Relaxed point defects in MgHg2Cd2Se5 (I-4m2)

Each is one defect in a periodic cell, named by the atoms that it adds and removes. Nearby atoms may have rearranged, and its site needn't be the most stable one. Unless it was free, the lattice is the bulk crystal's, which may come from another functional.

One Cd vacancy (Cd17Hg18Mg9Se45), relaxed in r2SCAN+rVV10:
89
Lattice="12.9217 0 0 0 12.9217 0 -19.3826 -19.3826 15.1669" pbc="T T T"
Se 0 2.156 1.389
Se 4.315 2.168 1.379
Se 8.607 2.168 1.379
Se 0 6.461 1.4
Se 4.314 6.461 1.406
Se 8.607 6.461 1.406
Se 0 10.766 1.389
Se 4.315 10.754 1.379
Se 8.607 10.754 1.379
Cd -2.164 -2.154 2.916
Cd 2.164 -2.154 2.916
Cd 6.461 -2.162 2.922
Cd -2.164 2.154 2.916
Cd 2.164 2.154 2.916
Cd 6.461 2.162 2.922
Cd -2.162 6.461 2.924
Cd 2.162 6.461 2.924
Cd 6.461 6.461 2.945
Se -2.147 -4.303 4.471
Se 2.147 -4.303 4.471
Se 6.461 -4.298 4.498
Se -2.132 0 4.467
Se 2.132 0 4.467
Se 6.461 0 4.469
Se -2.147 4.303 4.471
Se 2.147 4.303 4.471
Se 6.461 4.298 4.498
Hg -4.29 -4.304 6.045
Hg 4.29 -4.304 6.045
Hg -4.294 0 6.012
Hg 4.294 0 6.012
Hg -4.29 4.304 6.045
Hg 4.29 4.304 6.045
Hg 0 -4.257 6.05
Hg 0 0 6.097
Hg 0 4.257 6.05
Se -8.629 -6.461 7.601
Se -4.293 -6.461 7.601
Se 0 -6.461 7.559
Se 0 -2.152 7.644
Se -8.648 -2.139 7.606
Se -4.274 -2.139 7.606
Se -8.648 2.139 7.606
Se -4.274 2.139 7.606
Se 0 2.152 7.644
Hg -6.461 -10.787 9.132
Hg -6.461 -2.135 9.132
Hg -10.803 -6.461 9.179
Hg -6.461 -6.461 9.156
Hg -2.119 -6.461 9.179
Hg -10.746 -10.961 9.265
Hg -2.176 -10.961 9.265
Hg -10.746 -1.961 9.265
Hg -2.176 -1.961 9.265
Se -6.461 -12.922 10.711
Se -10.792 -8.644 10.664
Se -6.461 -8.626 10.691
Se -2.129 -8.644 10.664
Se -10.792 -4.278 10.664
Se -6.461 -4.296 10.691
Se -2.129 -4.278 10.664
Se -11.033 -12.922 10.921
Se -1.889 -12.922 10.921
Cd -8.71 -12.922 12.164
Cd -4.212 -12.922 12.164
Cd -8.648 -8.629 12.206
Cd -4.274 -8.629 12.206
Cd -8.648 -4.293 12.206
Cd -4.274 -4.293 12.206
Cd -12.922 -8.727 12.289
Cd -12.922 -4.195 12.289
Se -12.922 -14.901 13.624
Se -12.922 -10.943 13.624
Se -17.215 -15.065 13.746
Se -8.628 -15.065 13.746
Se -17.215 -10.778 13.746
Se -8.628 -10.778 13.746
Se -17.221 -6.461 13.735
Se -12.922 -6.461 13.696
Se -8.622 -6.461 13.735
Mg -14.987 -15.054 15.086
Mg -10.857 -15.054 15.086
Mg -6.461 -15.069 15.131
Mg -14.987 -10.789 15.086
Mg -10.857 -10.789 15.086
Mg -6.461 -10.774 15.131
Mg -15.054 -6.461 15.14
Mg -10.79 -6.461 15.14
Mg -6.461 -6.461 15.137
